Relaxed surfaces of MgZn3S4 (P-43m)

Miller indices refer to the conventional cell with roughly a = 5.5 Å. A slab's termination, or an adsorbate's site, needn't be the most stable one. Unless it was free, the lattice is the bulk crystal's, which may come from another functional.

A (110) slab (3 Mg, 12 S and 9 Zn atoms), relaxed in r2SCAN with the first 8 atoms held:
24
Lattice="5.458 0 0 0 7.7187 0 0 0 24.0166" pbc="T T F"
Zn 0 0 11.019
S 4.059 1.881 11.019
Mg 0 3.859 11.019
S 4.059 5.837 11.019
S 1.399 0 12.901
Zn 2.729 1.93 12.949
Zn 2.729 5.789 12.949
S 1.399 3.859 12.997
S 3.97 1.985 7.057
S 3.97 5.733 7.057
Mg 5.168 0 7.48
Zn 5.082 3.859 7.594
Zn 2.757 1.927 9.029
S 1.403 3.859 9.036
Zn 2.757 5.791 9.029
S 1.418 0 9.142
S 4.097 1.981 14.853
Zn 0.038 3.859 14.946
S 4.097 5.737 14.853
Mg 0.04 0 14.966
Zn 2.393 1.954 16.373
Zn 2.393 5.764 16.373
S 1.297 3.859 16.896
S 1.427 0 16.955

A (100) slab (3 Mg, 12 S and 9 Zn atoms), relaxed in r2SCAN:
24
Lattice="5.458 0 0 0 5.458 0 0 0 30.6939" pbc="T T F"
Zn 2.729 0 8.221
S 4.173 1.539 8.443
S 1.285 3.919 8.443
Mg 0 0 9.865
Zn 2.729 2.729 9.892
S 1.401 1.384 11.288
S 4.057 4.074 11.288
Zn 2.729 0 12.631
Zn 0 2.729 12.604
S 4.063 1.404 13.948
S 1.395 4.054 13.948
Mg 0 0 15.347
Zn 2.729 2.729 15.347
S 1.404 1.395 16.745
S 4.054 4.063 16.745
Zn 2.729 0 18.089
Zn 0 2.729 18.063
S 4.074 1.401 19.406
S 1.384 4.057 19.406
Mg 0 0 20.829
Zn 2.729 2.729 20.802
S 1.539 1.285 22.251
S 3.919 4.173 22.251
Zn 0 2.729 22.473

A (210) slab (5 Mg, 20 S and 15 Zn atoms), relaxed in r2SCAN with the first 18 atoms held:
40
Lattice="5.458 0 0 0 12.2044 0 0 0 27.7448" pbc="T T F"
S 4.059 0.564 11.416
S 1.399 6.697 11.477
Mg 0 2.441 12.042
Zn 2.729 8.543 12.042
S 1.399 10.389 12.606
S 4.059 4.317 12.667
Zn 2.729 0 13.262
Zn 0 6.102 13.262
S 1.399 1.815 13.918
S 4.059 7.887 13.857
Zn 2.729 3.661 14.483
Mg 0 9.763 14.483
S 1.399 5.507 15.047
S 4.059 11.64 15.108
Zn 0 1.22 15.703
Zn 2.729 7.323 15.703
S 4.059 3.005 16.298
S 1.399 9.138 16.359
S 3.758 1.647 7.758
Zn 4.615 3.456 8.751
S 3.79 5.543 8.83
Zn 1.8 1.546 8.876
S 1.126 11.597 8.876
Mg 3.67 11.698 9.099
Mg 5.147 7.221 9.842
S 1.097 3.295 10.071
S 4.047 9.314 10.19
Zn 2.721 4.917 10.774
Zn 0.135 11.024 10.895
Zn 2.713 11.131 16.93
Mg 0.003 4.849 16.983
S 1.243 0.573 17.575
S 4.051 6.774 17.555
Zn 2.343 2.503 17.717
Zn 5.39 8.653 18.121
S 4.167 10.536 18.742
S 1.344 4.16 18.89
Zn 2.308 6.157 18.902
Zn 2.65 9.256 19.503
S 1.162 7.805 20.012

A (331) slab (9 Mg, 36 S and 27 Zn atoms), relaxed in r2SCAN with the first 24 atoms held:
72
Lattice="7.7187 0 0 3.8594 16.8225 0 0 0 24.6893" pbc="T T F"
S 1.978 7.493 10.948
S 5.741 7.493 10.948
S 7.719 15.981 10.916
S 3.859 15.959 11.01
Zn 1.93 0.443 11.269
Zn 5.789 0.443 11.269
Zn 3.859 8.854 11.269
Mg 7.719 8.854 11.269
S 3.859 4.471 12.169
S 5.741 12.805 12.2
S 9.697 12.805 12.2
S 7.719 4.449 12.262
Zn 1.93 5.755 12.521
Zn 5.789 5.755 12.521
Zn 3.859 14.166 12.521
Mg 7.719 14.166 12.521
S 3.859 9.784 13.421
S 1.881 1.295 13.452
S 5.837 1.295 13.452
S 7.719 9.762 13.515
Mg 3.859 2.656 13.773
Zn 7.719 2.656 13.773
Zn 5.789 11.067 13.773
Zn 9.648 11.067 13.773
S 7.719 0.148 7.142
S 5.838 8.394 7.096
S 9.6 8.394 7.096
S 7.719 16.818 7.155
Mg 3.859 9.418 7.784
Zn 1.959 0.897 7.918
Zn 5.76 0.897 7.918
Zn 7.719 9.269 7.876
S 3.859 5.296 8.323
S 7.719 5.362 8.31
S 5.826 13.685 8.362
S 9.611 13.685 8.362
Zn 1.937 6.54 8.478
Zn 5.782 6.54 8.478
Zn 7.719 14.939 8.545
Mg 3.859 15.01 8.591
S 7.719 10.693 9.726
S 1.986 2.234 9.812
S 5.733 2.234 9.812
Zn 3.859 3.641 9.818
S 3.859 10.69 9.836
Zn 5.794 12.011 9.821
Zn 9.644 12.011 9.821
Mg 7.719 3.625 9.85
S 1.882 6.674 14.75
S 5.836 6.674 14.75
S 3.859 15.174 14.717
S 7.719 15.106 14.813
Mg 3.859 8.027 15.073
Zn 7.719 8.029 15.073
Zn 5.789 16.441 15.058
Zn 9.649 16.441 15.058
Zn 1.928 4.737 15.794
Zn 5.79 4.737 15.794
Mg 3.859 13.129 15.797
Zn 7.719 13.125 15.801
S 7.719 3.585 16.091
S 5.851 11.901 16.122
S 9.586 11.901 16.122
S 3.859 3.575 16.183
Zn 3.859 1.422 17.061
Mg 7.719 1.427 17.115
Zn 5.821 9.829 17.098
Zn 9.617 9.829 17.098
S 1.998 0.251 17.337
S 5.721 0.251 17.337
S 7.719 8.674 17.352
S 3.859 8.796 17.419

A (110) slab (6 Mg, 24 S and 18 Zn atoms), relaxed in r2SCAN:
48
Lattice="7.7187 0 0 0 10.9159 0 0 0 25.9946" pbc="T T F"
S 0 9.437 7.067
S 3.859 9.603 7.103
Zn 1.969 8.572 7.664
Zn 5.75 8.572 7.664
Mg 0 0.107 8.956
Zn 3.859 0.169 8.958
S 1.971 1.457 9.027
S 5.747 1.457 9.027
S 1.973 6.747 9.108
S 5.745 6.747 9.108
Mg 0 5.475 9.477
Zn 3.859 5.637 9.678
S 3.859 9.446 10.897
Zn 1.922 2.536 10.995
Zn 5.797 2.536 10.995
S 0 9.49 10.998
S 3.859 3.939 11.12
Zn 1.922 8.183 11.127
Zn 5.797 8.183 11.127
S 0 3.914 11.217
Zn 0 10.822 12.919
Mg 3.859 10.807 12.88
S 1.885 1.306 13.017
S 5.834 1.306 13.017
S 1.885 6.764 12.978
S 5.834 6.764 12.978
Mg 3.859 5.349 13.115
Zn 0 5.364 13.075
S 0 9.371 14.778
Zn 1.922 2.725 14.867
Zn 5.797 2.725 14.867
S 3.859 9.397 14.874
S 0 4.032 14.996
Zn 1.922 7.994 15
Zn 5.797 7.994 15
S 3.859 3.988 15.098
Zn 3.859 0.179 16.317
Mg 0 0.017 16.518
S 1.973 1.289 16.887
S 5.745 1.289 16.887
Mg 0 5.565 17.039
Zn 3.859 5.627 17.037
S 1.971 6.915 16.968
S 5.747 6.915 16.968
Zn 1.969 3.114 18.331
Zn 5.75 3.114 18.331
S 0 3.979 18.927
S 3.859 4.145 18.892
